Relaxed surfaces of Sm3Ir4Si4 (Immm)

Miller indices refer to the conventional cell with roughly a = 4.1 Å, b = 4.1 Å, c = 24.4 Å. A slab's termination, or an adsorbate's site, needn't be the most stable one. Unless it was free, the lattice is the bulk crystal's, which may come from another functional.

A (001) slab (4 Ir, 4 Si and 3 Sm atoms), relaxed in RPBE with the first 4 atoms held:
11
Lattice="4.1341 0 0 0 4.1362 0 0 0 26.4833" pbc="T T F"
Sm 2.067 0 11.617
Ir 0 2.068 12.75
Si 0 0 13.983
Sm 2.067 2.068 15.185
Si 2.067 0 7.873
Ir 0 0 9.054
Ir 2.067 2.068 9.071
Si 0 2.068 10.317
Si 0 0 16.372
Ir 0 2.068 17.637
Sm 2.067 0 18.536

A (001) slab with CO added as an adsorbate (1 C, 8 Ir, 1 O, 8 Si and 6 Sm atoms), relaxed in RPBE with the first 16 atoms held:
24
Lattice="4.1341 4.1362 0 -4.1341 4.1362 0 0 0 26.4833" pbc="T T F"
Si -2.067 4.136 6.623
Si 2.067 4.136 6.623
Ir 0 0 7.804
Ir -2.067 2.068 7.821
Ir 2.067 2.068 7.821
Ir 0 4.136 7.804
Si 0 2.068 9.067
Si 0 6.204 9.067
Sm -2.067 4.136 10.367
Sm 2.067 4.136 10.367
Ir 0 2.068 11.5
Ir 0 6.204 11.5
Si 0 0 12.733
Si 0 4.136 12.733
Sm -2.067 2.068 13.935
Sm 2.067 2.068 13.935
Si -0.022 0.031 15.139
Si -0.024 4.105 15.139
Ir -0.146 6.204 16.331
Ir 0.142 2.068 16.5
Sm -2.178 4.002 17.341
Sm 1.956 4.269 17.34
C -0.447 2.067 18.254
O -1.304 2.066 19.162

A (001) slab with CO added as an adsorbate (1 C, 8 Ir, 1 O, 8 Si and 6 Sm atoms), relaxed in RPBE with the first 16 atoms held:
24
Lattice="4.1341 4.1362 0 -4.1341 4.1362 0 0 0 26.4833" pbc="T T F"
Si -2.067 4.136 6.623
Si 2.067 4.136 6.623
Ir 0 0 7.804
Ir -2.067 2.068 7.821
Ir 2.067 2.068 7.821
Ir 0 4.136 7.804
Si 0 2.068 9.067
Si 0 6.204 9.067
Sm -2.067 4.136 10.367
Sm 2.067 4.136 10.367
Ir 0 2.068 11.5
Ir 0 6.204 11.5
Si 0 0 12.733
Si 0 4.136 12.733
Sm -2.067 2.068 13.935
Sm 2.067 2.068 13.935
Si 0 0.028 15.131
Si 0 4.108 15.131
Ir 0 6.204 16.363
Ir 0 2.068 16.572
Sm -2.067 4.136 17.273
Sm 2.067 4.136 17.273
C 0 2.068 18.434
O 0 2.068 19.64
